Relaxed structures: Fd-3m PrMg2(110) on F-43m ZnS(110)

3 cells of PrMg2(110) on 8 of ZnS(110), with [1-1-2] along [001]; the film is strained by +0.9% and +0.9% in the plane and −0.6% along its normal. The learned potential PET-MAD placed the film on the substrate, for up to three pairs of terminations. DFT then relaxed up to 6 Å on each side of the interface, with the rest of the substrate held and the rest of the film rigid, and the same atoms of each slab alone.

The interface (48 Mg, 24 Pr, 80 S and 80 Zn atoms), relaxed in r2SCAN+rVV10:
232
Lattice="0 10.7409 0 -15.19 0 0 0 0 43.2" pbc="T T F"
S -11.394 4.121 6.741
S -7.597 4.121 6.741
S -3.799 4.121 6.741
S -0.002 4.121 6.741
S -11.394 9.491 6.741
S -7.597 9.491 6.741
S -3.799 9.491 6.741
S -0.002 9.491 6.741
Zn -13.294 3.067 7.306
Zn -9.497 3.067 7.306
Zn -5.699 3.067 7.306
Zn -1.902 3.067 7.306
Zn -13.294 8.438 7.306
Zn -9.497 8.438 7.306
Zn -5.699 8.438 7.306
Zn -1.902 8.438 7.306
Zn -15.188 5.366 8.681
Zn -11.391 5.366 8.681
Zn -7.593 5.366 8.681
Zn -3.796 5.366 8.681
Zn -15.188 10.737 8.681
Zn -11.391 10.737 8.681
Zn -7.593 10.737 8.681
Zn -3.796 10.737 8.681
S -13.29 1.343 8.782
S -9.493 1.343 8.782
S -5.695 1.343 8.782
S -1.898 1.343 8.782
S -13.29 6.714 8.782
S -9.493 6.714 8.782
S -5.695 6.714 8.782
S -1.898 6.714 8.782
S -11.391 4.047 10.639
S -7.594 4.047 10.639
S -3.796 4.047 10.639
S 0.001 4.047 10.639
S -11.391 9.418 10.639
S -7.594 9.418 10.639
S -3.796 9.418 10.639
S 0.001 9.418 10.639
Zn -13.29 2.696 10.688
Zn -9.493 2.696 10.688
Zn -5.695 2.696 10.688
Zn -1.898 2.696 10.688
Zn -13.29 8.066 10.688
Zn -9.493 8.066 10.688
Zn -5.695 8.066 10.688
Zn -1.898 8.066 10.688
Zn -11.393 0 12.559
Zn -7.595 0 12.559
Zn -3.798 0 12.559
Zn 0 0 12.559
S -13.291 1.343 12.559
S -9.494 1.343 12.559
S -5.696 1.343 12.559
S -1.899 1.343 12.559
Zn -11.393 5.37 12.559
Zn -7.595 5.37 12.559
Zn -3.798 5.37 12.559
Zn 0 5.37 12.559
S -13.291 6.713 12.559
S -9.494 6.713 12.559
S -5.696 6.713 12.559
S -1.899 6.713 12.559
Zn -13.291 2.685 14.458
Zn -9.494 2.685 14.458
Zn -5.696 2.685 14.458
Zn -1.899 2.685 14.458
S -11.393 4.028 14.458
S -7.595 4.028 14.458
S -3.798 4.028 14.458
S 0 4.028 14.458
Zn -13.291 8.056 14.458
Zn -9.494 8.056 14.458
Zn -5.696 8.056 14.458
Zn -1.899 8.056 14.458
S -11.393 9.398 14.458
S -7.595 9.398 14.458
S -3.798 9.398 14.458
S 0 9.398 14.458
Zn -11.393 0 16.357
Zn -7.595 0 16.357
Zn -3.798 0 16.357
Zn 0 0 16.357
S -13.291 1.343 16.357
S -9.494 1.343 16.357
S -5.696 1.343 16.357
S -1.899 1.343 16.357
Zn -11.393 5.37 16.357
Zn -7.595 5.37 16.357
Zn -3.798 5.37 16.357
Zn 0 5.37 16.357
S -13.291 6.713 16.357
S -9.494 6.713 16.357
S -5.696 6.713 16.357
S -1.899 6.713 16.357
Zn -13.291 2.685 18.255
Zn -9.494 2.685 18.255
Zn -5.696 2.685 18.255
Zn -1.899 2.685 18.255
S -11.393 4.028 18.255
S -7.595 4.028 18.255
S -3.798 4.028 18.255
S 0 4.028 18.255
Zn -13.291 8.056 18.255
Zn -9.494 8.056 18.255
Zn -5.696 8.056 18.255
Zn -1.899 8.056 18.255
S -11.393 9.398 18.255
S -7.595 9.398 18.255
S -3.798 9.398 18.255
S 0 9.398 18.255
S -9.5 1.234 20.042
Zn -0.035 0.003 20.141
S -13.319 1.319 20.103
Zn -15.13 5.444 20.106
Zn -11.378 5.443 20.108
Zn -3.789 5.429 20.095
S -5.725 6.683 20.104
S -1.882 6.725 20.15
S -5.718 1.342 20.18
S -1.925 1.37 20.219
Zn -7.56 5.281 20.232
S -9.429 6.674 20.151
S -13.255 6.781 20.24
Zn -11.45 10.7 20.166
Zn -7.583 10.677 20.219
Zn -3.836 10.715 20.221
Zn -9.328 2.729 21.714
Zn -13.254 2.772 21.895
Zn -1.812 2.967 21.901
S -11.291 4 21.932
Zn -5.795 8.014 21.947
S -3.795 4.176 22.009
Zn -2.013 8.061 22.05
S -11.42 9.262 21.979
S -0.057 9.335 21.979
Zn -5.551 2.645 22.096
S -15.052 4.224 22.054
Zn -9.492 7.963 22.058
S -3.91 9.358 22.105
S -7.503 4.026 22.228
S -7.652 9.39 22.169
Zn -13.364 7.99 22.322
S -13.176 1.163 23.647
S -9.312 1.347 23.669
Zn -11.197 10.454 23.914
Zn -0.016 10.638 23.897
S -4.879 1.314 23.978
S -5.904 6.846 24.007
Zn -10.59 3.428 24.103
Zn -3.953 5.355 24.059
S -1.638 2.538 24.214
S -9.675 6.935 24.171
S -2.252 7.008 24.153
Zn -8.201 9.972 24.542
Zn -8.431 4.798 24.572
S -13.665 7.285 24.646
Zn -2.439 0.314 24.665
Pr -0.307 5.004 24.879
Pr -4.87 9.289 24.981
Zn -12.976 2.999 25.081
Pr -7.015 2.081 25.399
Mg -3.573 3.147 25.699
Pr -11.644 5.512 25.784
Mg -7.816 7.332 25.789
Mg -10.572 8.782 25.944
Mg -5.765 5.228 26.04
Pr -1.05 8.757 26.004
Mg -13.245 10.6 26.007
Mg -0.471 1.62 26.177
Pr -10.4 1.45 26.281
Mg -3.123 6.054 27.272
Mg -8.034 9.857 27.311
Mg -8.283 4.584 27.404
Mg -3.058 0.755 27.478
Mg -13.182 7.984 27.468
Mg -13.317 2.652 27.644
Mg -8.175 1.783 28.898
Pr -5.009 3.473 28.917
Pr -1.214 3.583 28.947
Mg -0.594 7.021 28.904
Mg -3.117 8.82 28.857
Mg -5.628 10.713 28.854
Mg -10.729 3.604 28.984
Mg -13.217 5.338 28.998
Pr -10.042 7.148 28.966
Pr -6.218 7.176 28.955
Pr -15.142 10.596 29.022
Pr -11.371 10.62 29.086
Mg -8.135 9.838 30.449
Mg -3.129 0.785 30.483
Mg -13.236 2.641 30.533
Mg -8.156 4.43 30.458
Mg -3.114 6.195 30.454
Mg -13.245 7.956 30.521
Pr -10.08 1.716 32.034
Pr -6.254 1.74 32.034
Mg -0.572 1.725 32.003
Mg -3.103 3.518 32.004
Pr -15.143 5.296 32.034
Pr -11.318 5.32 32.034
Mg -5.636 5.306 32.003
Mg -8.166 7.098 32.004
Mg -10.699 8.886 32.003
Pr -5.016 8.876 32.034
Pr -1.191 8.9 32.034
Mg -13.229 10.678 32.004
Mg -3.092 0.844 33.532
Mg -13.24 2.606 33.532
Mg -8.155 4.424 33.532
Mg -3.114 6.186 33.532
Mg -13.218 8.005 33.532
Mg -8.177 9.766 33.532
Pr -5.005 3.522 35.044
Pr -1.206 3.505 35.042
Pr -10.068 7.102 35.044
Pr -6.269 7.086 35.042
Pr -15.131 10.682 35.044
Pr -11.332 10.666 35.042
Mg -8.174 1.722 35.082
Mg -10.701 3.517 35.081
Mg -13.237 5.303 35.082
Mg -0.574 7.098 35.081
Mg -3.111 8.883 35.082
Mg -5.638 10.678 35.081
Mg -3.021 0.948 36.526
Mg -13.312 2.492 36.527
Mg -8.084 4.528 36.526
Mg -3.186 6.072 36.527
Mg -13.147 8.108 36.526
Mg -8.249 9.652 36.527

The strained slab of Fd-3m PrMg2(110) alone (48 Mg and 24 Pr atoms), relaxed in r2SCAN+rVV10:
72
Lattice="0 10.7409 0 -15.19 0 0 0 0 24" pbc="T T F"
Mg -0.567 1.703 6.777
Mg -3.099 3.493 6.766
Mg -5.63 5.283 6.776
Mg -8.163 7.072 6.766
Mg -10.694 8.864 6.775
Mg -13.226 10.654 6.767
Pr -10.09 1.637 6.855
Pr -6.237 1.767 6.855
Pr -15.151 5.217 6.854
Pr -11.3 5.347 6.857
Pr -5.025 8.798 6.854
Pr -1.173 8.928 6.857
Mg -3.143 0.751 8.078
Mg -13.181 2.653 8.08
Mg -8.206 4.331 8.078
Mg -3.054 6.233 8.079
Mg -13.269 7.912 8.078
Mg -8.117 9.813 8.079
Mg -8.162 1.703 9.71
Mg -10.694 3.492 9.709
Pr -5.019 3.459 9.659
Pr -1.179 3.527 9.661
Mg -13.225 5.283 9.71
Pr -10.082 7.04 9.658
Pr -6.242 7.106 9.661
Mg -0.567 7.073 9.708
Mg -3.098 8.864 9.71
Pr -15.145 10.62 9.66
Pr -11.305 10.686 9.664
Mg -5.63 10.653 9.708
Mg -3.091 0.815 11.191
Mg -13.232 2.591 11.192
Mg -8.154 4.396 11.191
Mg -3.106 6.171 11.192
Mg -13.217 7.976 11.191
Mg -8.169 9.751 11.192
Mg -0.567 1.702 12.721
Mg -3.097 3.494 12.721
Mg -5.63 5.282 12.721
Mg -8.16 7.074 12.721
Mg -10.693 8.862 12.721
Mg -13.223 10.655 12.721
Pr -10.074 1.692 12.751
Pr -6.248 1.716 12.752
Pr -15.137 5.272 12.751
Pr -11.312 5.296 12.752
Pr -5.011 8.852 12.751
Pr -1.185 8.877 12.752
Mg -13.235 2.582 14.25
Mg -3.108 6.162 14.25
Mg -8.171 9.742 14.25
Mg -3.086 0.82 14.25
Mg -8.149 4.401 14.25
Mg -13.213 7.981 14.25
Mg -8.168 1.699 15.8
Mg -10.695 3.494 15.799
Pr -4.999 3.498 15.761
Pr -1.2 3.482 15.76
Mg -13.232 5.279 15.8
Pr -10.062 7.078 15.761
Pr -6.263 7.062 15.76
Mg -0.569 7.074 15.799
Mg -3.105 8.859 15.8
Pr -11.327 10.642 15.76
Pr -15.126 10.659 15.761
Mg -5.632 10.654 15.799
Mg -3.015 0.924 17.243
Mg -13.307 2.468 17.245
Mg -8.078 4.504 17.243
Mg -3.18 6.048 17.245
Mg -13.142 8.085 17.243
Mg -8.243 9.629 17.245

The interface (48 Mg, 24 Pr, 80 S and 80 Zn atoms), relaxed in r2SCAN+rVV10:
232
Lattice="0 10.7409 0 -15.19 0 0 0 0 43.2" pbc="T T F"
S -11.394 4.121 7.151
S -7.597 4.121 7.151
S -3.799 4.121 7.151
S -0.002 4.121 7.151
S -11.394 9.491 7.151
S -7.597 9.491 7.151
S -3.799 9.491 7.151
S -0.002 9.491 7.151
Zn -13.294 3.067 7.716
Zn -9.497 3.067 7.716
Zn -5.699 3.067 7.716
Zn -1.902 3.067 7.716
Zn -13.294 8.438 7.716
Zn -9.497 8.438 7.716
Zn -5.699 8.438 7.716
Zn -1.902 8.438 7.716
Zn -15.188 5.366 9.091
Zn -11.391 5.366 9.091
Zn -7.593 5.366 9.091
Zn -3.796 5.366 9.091
Zn -15.188 10.737 9.091
Zn -11.391 10.737 9.091
Zn -7.593 10.737 9.091
Zn -3.796 10.737 9.091
S -13.29 1.343 9.192
S -9.493 1.343 9.192
S -5.695 1.343 9.192
S -1.898 1.343 9.192
S -13.29 6.714 9.192
S -9.493 6.714 9.192
S -5.695 6.714 9.192
S -1.898 6.714 9.192
S -11.391 4.047 11.049
S -7.594 4.047 11.049
S -3.796 4.047 11.049
S 0.001 4.047 11.049
S -11.391 9.418 11.049
S -7.594 9.418 11.049
S -3.796 9.418 11.049
S 0.001 9.418 11.049
Zn -13.29 2.696 11.098
Zn -9.493 2.696 11.098
Zn -5.695 2.696 11.098
Zn -1.898 2.696 11.098
Zn -13.29 8.066 11.098
Zn -9.493 8.066 11.098
Zn -5.695 8.066 11.098
Zn -1.898 8.066 11.098
Zn -11.393 0 12.969
Zn -7.595 0 12.969
Zn -3.798 0 12.969
Zn 0 0 12.969
S -13.291 1.343 12.969
S -9.494 1.343 12.969
S -5.696 1.343 12.969
S -1.899 1.343 12.969
Zn -11.393 5.37 12.969
Zn -7.595 5.37 12.969
Zn -3.798 5.37 12.969
Zn 0 5.37 12.969
S -13.291 6.713 12.969
S -9.494 6.713 12.969
S -5.696 6.713 12.969
S -1.899 6.713 12.969
Zn -13.291 2.685 14.868
Zn -9.494 2.685 14.868
Zn -5.696 2.685 14.868
Zn -1.899 2.685 14.868
S -11.393 4.028 14.868
S -7.595 4.028 14.868
S -3.798 4.028 14.868
S 0 4.028 14.868
Zn -13.291 8.056 14.868
Zn -9.494 8.056 14.868
Zn -5.696 8.056 14.868
Zn -1.899 8.056 14.868
S -11.393 9.398 14.868
S -7.595 9.398 14.868
S -3.798 9.398 14.868
S 0 9.398 14.868
Zn -11.393 0 16.767
Zn -7.595 0 16.767
Zn -3.798 0 16.767
Zn 0 0 16.767
S -13.291 1.343 16.767
S -9.494 1.343 16.767
S -5.696 1.343 16.767
S -1.899 1.343 16.767
Zn -11.393 5.37 16.767
Zn -7.595 5.37 16.767
Zn -3.798 5.37 16.767
Zn 0 5.37 16.767
S -13.291 6.713 16.767
S -9.494 6.713 16.767
S -5.696 6.713 16.767
S -1.899 6.713 16.767
Zn -13.291 2.685 18.665
Zn -9.494 2.685 18.665
Zn -5.696 2.685 18.665
Zn -1.899 2.685 18.665
S -11.393 4.028 18.665
S -7.595 4.028 18.665
S -3.798 4.028 18.665
S 0 4.028 18.665
Zn -13.291 8.056 18.665
Zn -9.494 8.056 18.665
Zn -5.696 8.056 18.665
Zn -1.899 8.056 18.665
S -11.393 9.398 18.665
S -7.595 9.398 18.665
S -3.798 9.398 18.665
S 0 9.398 18.665
S -13.281 1.253 20.447
Zn -3.774 0.04 20.527
Zn -7.619 0.062 20.514
Zn -11.441 5.399 20.542
Zn -7.559 5.399 20.52
S -9.501 6.662 20.529
S -5.655 6.699 20.527
S -5.694 1.36 20.587
S -1.908 1.387 20.607
Zn -3.794 5.303 20.621
Zn -0.033 5.359 20.575
S -13.329 6.728 20.568
S -1.926 6.681 20.56
Zn -11.344 10.693 20.648
Zn -0.045 10.729 20.576
S -9.501 1.415 20.682
Zn -13.323 2.726 22.185
Zn -5.613 8.101 22.342
S -7.603 9.306 22.273
S -0.08 3.982 22.442
Zn -9.502 7.935 22.437
S -3.733 9.421 22.389
Zn -5.705 2.647 22.512
Zn -9.466 2.932 22.503
S -11.474 4.095 22.451
S -7.499 4.176 22.466
Zn -1.887 7.985 22.465
Zn -13.31 8.084 22.465
S -0.049 9.391 22.459
Zn -2.005 2.655 22.582
S -3.854 4.077 22.613
S -11.33 9.352 22.588
S -13.276 1.167 23.917
Zn -8.048 10.479 24.186
S -13.51 6.698 24.37
S -5.601 7.034 24.415
S -5.978 1.158 24.45
Zn -7.46 5.51 24.465
S -1.9 6.908 24.539
S -2.132 1.471 24.625
S -9.4 6.837 24.558
Zn -3.522 10.144 24.59
Mg -0.236 10.658 24.593
Zn -12.191 4.587 24.672
Mg -0.227 5.121 24.651
Zn -3.876 5.28 24.712
S -9.253 2.51 24.823
Zn -10.339 9.91 24.933
Zn -12.891 9.865 25.282
Zn -14.082 2.8 25.365
Mg -6.007 9.212 25.542
Mg -11.498 1.854 25.599
Mg -6.506 3.305 25.583
Mg -11.552 7.22 25.695
Pr -9.494 4.573 26.74
Mg -1.225 2.663 26.845
Pr -3.272 7.851 26.846
Pr -8.375 0.725 26.93
Pr -14.637 7.981 26.869
Mg -8.822 8.084 26.863
Pr -4.334 1.001 26.959
Mg -6.307 6.116 26.978
Mg -3.852 4.357 27.229
Mg -13.93 0.733 27.349
Mg -11.374 9.78 27.43
Pr -13.253 4.436 27.499
Mg -1.332 10.563 28.418
Mg -1.265 5.318 28.485
Mg -6.32 8.932 28.484
Mg -11.405 1.772 28.626
Mg -6.392 3.444 28.553
Mg -11.402 7.097 28.63
Mg -8.87 2.646 30.05
Pr -3.1 2.609 30.032
Pr -8.229 6.265 29.97
Mg -1.335 7.965 30.037
Mg -6.335 0.82 30.088
Pr -14.696 2.564 30.135
Pr -4.511 6.164 30.09
Mg -3.811 9.788 30.053
Mg -11.337 4.444 30.234
Mg -13.966 6.257 30.21
Pr -13.336 9.734 30.228
Pr -9.457 9.767 30.169
Mg -11.409 1.72 31.616
Mg -6.35 3.51 31.614
Mg -1.283 5.301 31.616
Mg -11.414 7.09 31.614
Mg -6.346 8.881 31.616
Mg -1.287 10.671 31.614
Mg -13.947 0.822 33.095
Mg -1.285 2.616 33.094
Mg -3.82 4.402 33.095
Mg -6.349 6.196 33.094
Mg -8.883 7.982 33.095
Mg -11.412 9.776 33.094
Pr -8.3 0.758 33.222
Pr -4.401 0.89 33.221
Pr -13.363 4.338 33.222
Pr -9.464 4.471 33.221
Pr -3.236 7.918 33.222
Pr -14.528 8.051 33.221
Mg -11.453 1.66 34.725
Mg -6.31 3.564 34.723
Mg -1.327 5.24 34.725
Mg -11.373 7.144 34.723
Mg -6.39 8.82 34.725
Mg -1.246 10.725 34.723
Pr -3.238 2.543 35.949
Pr -14.528 2.68 35.945
Pr -8.302 6.124 35.949
Pr -4.401 6.261 35.945
Pr -13.365 9.704 35.949
Pr -9.465 9.841 35.945
Mg -6.357 0.826 36.058
Mg -8.884 2.619 36.058
Mg -11.421 4.406 36.058
Mg -13.948 6.199 36.058
Mg -1.294 7.986 36.058
Mg -3.821 9.78 36.058

The strained slab of Fd-3m PrMg2(110) alone (48 Mg and 24 Pr atoms), relaxed in r2SCAN+rVV10:
72
Lattice="0 10.7409 0 -15.19 0 0 0 0 24" pbc="T T F"
Mg -11.278 1.927 6.752
Mg -6.471 3.361 6.751
Mg -1.151 5.507 6.752
Mg -11.534 6.94 6.752
Mg -6.213 9.087 6.753
Mg -1.409 10.521 6.752
Mg -13.938 0.855 8.159
Mg -1.28 2.645 8.153
Mg -3.811 4.436 8.159
Mg -6.342 6.226 8.154
Mg -8.874 8.016 8.159
Mg -11.406 9.805 8.153
Pr -4.468 0.842 8.344
Pr -8.217 0.867 8.342
Pr -13.281 4.448 8.344
Pr -9.531 4.421 8.344
Pr -14.595 8.003 8.343
Pr -3.153 8.028 8.343
Mg -11.409 1.756 9.754
Mg -6.339 3.535 9.753
Mg -1.282 5.338 9.754
Mg -11.402 7.115 9.753
Mg -6.346 8.918 9.754
Mg -1.275 10.695 9.753
Pr -14.582 2.648 11.217
Pr -3.164 2.645 11.215
Pr -8.228 6.226 11.216
Pr -4.456 6.228 11.218
Pr -13.291 9.806 11.217
Pr -9.519 9.808 11.218
Mg -6.342 0.857 11.335
Mg -8.873 2.646 11.325
Mg -11.405 4.437 11.335
Mg -13.936 6.227 11.324
Mg -1.278 8.017 11.335
Mg -3.81 9.807 11.324
Mg -11.401 1.753 12.802
Mg -6.342 3.543 12.8
Mg -1.275 5.333 12.802
Mg -11.406 7.123 12.8
Mg -6.338 8.913 12.802
Mg -1.279 10.703 12.8
Mg -13.939 0.854 14.281
Mg -1.277 2.648 14.281
Mg -3.812 4.434 14.281
Mg -6.341 6.229 14.281
Mg -8.876 8.015 14.281
Mg -11.404 9.809 14.281
Pr -8.292 0.79 14.408
Pr -4.393 0.923 14.407
Pr -13.355 4.37 14.408
Pr -9.457 4.503 14.407
Pr -3.228 7.951 14.408
Pr -14.52 8.083 14.407
Mg -1.239 0.016 15.909
Mg -11.445 1.692 15.912
Mg -6.302 3.597 15.909
Mg -1.319 5.272 15.912
Mg -11.365 7.177 15.909
Mg -6.382 8.853 15.912
Pr -3.23 2.576 17.135
Pr -14.52 2.713 17.131
Pr -8.294 6.156 17.135
Pr -4.393 6.293 17.131
Pr -13.357 9.737 17.135
Pr -9.457 9.873 17.131
Mg -6.349 0.858 17.244
Mg -8.876 2.652 17.244
Mg -11.413 4.438 17.244
Mg -13.94 6.232 17.244
Mg -1.286 8.019 17.244
Mg -3.813 9.812 17.244

The interface (48 Mg, 24 Pr, 80 S and 80 Zn atoms), relaxed in r2SCAN+rVV10:
232
Lattice="0 10.7409 0 -15.19 0 0 0 0 43.2" pbc="T T F"
S -11.394 4.121 6.533
S -7.597 4.121 6.533
S -3.799 4.121 6.533
S -0.002 4.121 6.533
S -11.394 9.491 6.533
S -7.597 9.491 6.533
S -3.799 9.491 6.533
S -0.002 9.491 6.533
Zn -13.294 3.067 7.098
Zn -9.497 3.067 7.098
Zn -5.699 3.067 7.098
Zn -1.902 3.067 7.098
Zn -13.294 8.438 7.098
Zn -9.497 8.438 7.098
Zn -5.699 8.438 7.098
Zn -1.902 8.438 7.098
Zn -15.188 5.366 8.473
Zn -11.391 5.366 8.473
Zn -7.593 5.366 8.473
Zn -3.796 5.366 8.473
Zn -15.188 10.737 8.473
Zn -11.391 10.737 8.473
Zn -7.593 10.737 8.473
Zn -3.796 10.737 8.473
S -13.29 1.343 8.574
S -9.493 1.343 8.574
S -5.695 1.343 8.574
S -1.898 1.343 8.574
S -13.29 6.714 8.574
S -9.493 6.714 8.574
S -5.695 6.714 8.574
S -1.898 6.714 8.574
S -11.391 4.047 10.431
S -7.594 4.047 10.431
S -3.796 4.047 10.431
S 0.001 4.047 10.431
S -11.391 9.418 10.431
S -7.594 9.418 10.431
S -3.796 9.418 10.431
S 0.001 9.418 10.431
Zn -13.29 2.696 10.481
Zn -9.493 2.696 10.481
Zn -5.695 2.696 10.481
Zn -1.898 2.696 10.481
Zn -13.29 8.066 10.481
Zn -9.493 8.066 10.481
Zn -5.695 8.066 10.481
Zn -1.898 8.066 10.481
Zn -11.393 0 12.351
Zn -7.595 0 12.351
Zn -3.798 0 12.351
Zn 0 0 12.351
S -13.291 1.343 12.351
S -9.494 1.343 12.351
S -5.696 1.343 12.351
S -1.899 1.343 12.351
Zn -11.393 5.37 12.351
Zn -7.595 5.37 12.351
Zn -3.798 5.37 12.351
Zn 0 5.37 12.351
S -13.291 6.713 12.351
S -9.494 6.713 12.351
S -5.696 6.713 12.351
S -1.899 6.713 12.351
Zn -13.291 2.685 14.25
Zn -9.494 2.685 14.25
Zn -5.696 2.685 14.25
Zn -1.899 2.685 14.25
S -11.393 4.028 14.25
S -7.595 4.028 14.25
S -3.798 4.028 14.25
S 0 4.028 14.25
Zn -13.291 8.056 14.25
Zn -9.494 8.056 14.25
Zn -5.696 8.056 14.25
Zn -1.899 8.056 14.25
S -11.393 9.398 14.25
S -7.595 9.398 14.25
S -3.798 9.398 14.25
S 0 9.398 14.25
Zn -11.393 0 16.149
Zn -7.595 0 16.149
Zn -3.798 0 16.149
Zn 0 0 16.149
S -13.291 1.343 16.149
S -9.494 1.343 16.149
S -5.696 1.343 16.149
S -1.899 1.343 16.149
Zn -11.393 5.37 16.149
Zn -7.595 5.37 16.149
Zn -3.798 5.37 16.149
Zn 0 5.37 16.149
S -13.291 6.713 16.149
S -9.494 6.713 16.149
S -5.696 6.713 16.149
S -1.899 6.713 16.149
Zn -13.291 2.685 18.048
Zn -9.494 2.685 18.048
Zn -5.696 2.685 18.048
Zn -1.899 2.685 18.048
S -11.393 4.028 18.048
S -7.595 4.028 18.048
S -3.798 4.028 18.048
S 0 4.028 18.048
Zn -13.291 8.056 18.048
Zn -9.494 8.056 18.048
Zn -5.696 8.056 18.048
Zn -1.899 8.056 18.048
S -11.393 9.398 18.048
S -7.595 9.398 18.048
S -3.798 9.398 18.048
S 0 9.398 18.048
Zn -15.161 0.045 19.895
Zn -3.81 0.054 19.876
S -13.22 1.284 19.898
S -5.707 1.347 19.918
S -1.883 1.348 19.935
Zn -11.384 5.429 19.893
Zn -7.617 5.438 19.884
S -5.664 6.673 19.918
S -9.493 1.299 19.951
Zn -15.178 5.336 20.013
Zn -3.78 5.275 20.042
S -13.302 6.715 19.954
S -1.906 6.675 19.975
S -9.494 6.763 19.985
Zn -7.583 10.715 19.978
Zn -11.34 10.606 20.058
Zn -9.577 2.724 21.733
Zn -5.617 2.774 21.721
S -7.615 3.979 21.666
Zn -1.969 8.173 21.729
S -15.172 9.358 21.675
Zn -13.197 2.546 21.796
Zn -1.958 2.706 21.791
S -11.456 4.109 21.779
Zn -5.681 7.961 21.813
Zn -13.161 8.155 21.768
S -3.897 9.493 21.764
S -7.546 9.37 21.879
S -15.107 3.953 21.994
S -3.752 4.071 22.021
Zn -9.482 8.032 21.978
S -11.291 9.45 22.045
Zn -3.993 0.037 23.742
S -13.326 1.085 23.727
Zn -7.375 4.852 23.747
S -5.484 6.548 23.728
S -1.921 1.201 23.774
S -5.888 1.576 23.76
Zn -0.029 10.274 23.783
S -9.16 6.69 23.921
S -13.242 7.124 23.905
S -9.945 2.186 24.014
Mg -10.613 4.757 24.05
S -2.116 7.604 23.97
Zn -7.475 10.409 23.962
Zn -13.542 4.758 24.094
Mg -15.154 2.6 24.229
Mg -5.096 8.66 24.824
Zn -5.309 3.638 24.973
Zn -0.045 7.735 24.995
Zn -9.909 10.653 24.967
Pr -3.216 5.87 25.719
Pr -12.986 9.592 25.718
Pr -8 2.408 25.976
Pr -12.12 2.54 25.96
Mg -9.982 7.878 26.016
Mg -2.516 2.481 26.057
Pr -2.026 9.71 26.054
Mg -5.056 0.638 26.22
Pr -6.964 6.223 26.241
Mg -12.591 6.101 26.263
Mg -0.022 4.389 26.471
Mg -7.571 9.683 26.481
Mg -10.09 5.086 27.546
Mg -15.152 1.6 27.586
Mg -15.178 7.066 27.649
Mg -4.975 3.418 27.672
Mg -4.989 8.695 27.739
Mg -10.123 10.559 27.659
Mg -12.627 0.688 29.086
Pr -3.058 0.75 29.131
Mg -10.098 2.492 29.125
Pr -11.957 7.886 29.141
Mg -15.138 9.679 29.124
Pr -6.892 0.743 29.229
Mg -7.569 4.262 29.155
Mg -5.024 6.055 29.195
Pr -8.281 7.814 29.225
Mg -2.481 7.888 29.17
Pr -13.231 4.285 29.285
Pr -1.915 4.354 29.277
Mg -15.154 1.599 30.697
Mg -5.032 3.39 30.695
Mg -10.09 5.18 30.697
Mg -15.158 6.97 30.695
Mg -5.027 8.76 30.697
Mg -10.095 10.55 30.695
Mg -5.023 0.682 32.211
Pr -8.179 2.471 32.238
Mg -2.482 2.486 32.21
Mg -15.15 4.263 32.211
Mg -12.608 6.066 32.21
Pr -3.116 6.051 32.238
Mg -10.086 7.843 32.211
Pr -13.242 9.631 32.238
Mg -7.545 9.646 32.21
Pr -12.028 2.542 32.336
Pr -6.964 6.122 32.336
Pr -1.901 9.702 32.336
Mg -4.985 3.328 33.719
Mg -15.111 6.909 33.719
Mg -10.048 10.489 33.719
Mg -15.155 1.599 33.851
Mg -10.091 5.179 33.851
Mg -5.028 8.759 33.851
Pr -3.087 0.645 35.136
Pr -13.214 4.225 35.136
Pr -8.15 7.805 35.136
Pr -6.916 0.682 35.233
Pr -1.853 4.262 35.233
Pr -11.979 7.842 35.233
Mg -12.564 0.616 35.254
Mg -10.044 2.405 35.256
Mg -7.5 4.197 35.254
Mg -4.981 5.985 35.256
Mg -2.437 7.777 35.254
Mg -15.107 9.565 35.256
Mg -4.881 3.172 36.686
Mg -15.008 6.752 36.686
Mg -9.945 10.332 36.686

The strained slab of Fd-3m PrMg2(110) alone (48 Mg and 24 Pr atoms), relaxed in r2SCAN+rVV10:
72
Lattice="0 10.7409 0 -15.19 0 0 0 0 25.6" pbc="T T F"
Mg -14.972 1.4 6.821
Mg -9.91 4.982 6.82
Mg -4.846 8.561 6.82
Mg -4.951 0.609 8.232
Mg -2.41 2.404 8.239
Mg -15.078 4.189 8.232
Mg -12.537 5.985 8.239
Mg -10.014 7.77 8.232
Mg -7.473 9.565 8.239
Pr -11.905 2.431 8.289
Pr -6.841 6.012 8.289
Pr -1.778 9.591 8.289
Pr -8.138 2.41 8.429
Pr -3.075 5.989 8.43
Pr -13.201 9.57 8.431
Mg -4.969 3.328 9.674
Mg -15.095 6.908 9.674
Mg -10.032 10.489 9.674
Mg -15.067 1.483 9.788
Mg -10.004 5.064 9.788
Mg -4.941 8.644 9.788
Pr -3.074 0.601 11.218
Pr -6.862 0.653 11.226
Pr -13.201 4.182 11.218
Pr -1.8 4.234 11.226
Pr -11.926 7.814 11.225
Pr -8.138 7.762 11.218
Mg -12.541 0.635 11.293
Mg -10.035 2.405 11.301
Mg -7.478 4.215 11.292
Mg -4.972 5.985 11.302
Mg -2.414 7.795 11.293
Mg -15.098 9.566 11.302
Mg -15.089 1.53 12.791
Mg -4.967 3.32 12.79
Mg -10.026 5.11 12.791
Mg -15.093 6.9 12.79
Mg -4.962 8.69 12.791
Mg -10.03 10.481 12.79
Mg -4.958 0.612 14.306
Pr -8.114 2.401 14.332
Mg -2.417 2.416 14.305
Mg -15.085 4.193 14.306
Mg -12.544 5.996 14.305
Pr -3.051 5.981 14.332
Mg -10.022 7.773 14.306
Pr -13.178 9.561 14.332
Mg -7.48 9.577 14.305
Pr -11.963 2.472 14.431
Pr -6.899 6.052 14.431
Pr -1.836 9.633 14.431
Mg -4.92 3.259 15.814
Mg -15.047 6.839 15.814
Mg -9.983 10.419 15.814
Mg -15.09 1.529 15.945
Mg -10.026 5.109 15.945
Mg -4.963 8.69 15.945
Pr -3.022 0.575 17.23
Pr -13.149 4.155 17.23
Pr -8.085 7.735 17.23
Mg -12.499 0.546 17.348
Pr -6.851 0.612 17.327
Mg -7.436 4.127 17.348
Pr -1.788 4.192 17.327
Mg -2.372 7.707 17.348
Pr -11.915 7.772 17.327
Mg -9.979 2.335 17.351
Mg -4.916 5.915 17.351
Mg -15.043 9.495 17.351
Mg -4.816 3.102 18.78
Mg -14.943 6.682 18.78
Mg -9.88 10.262 18.78
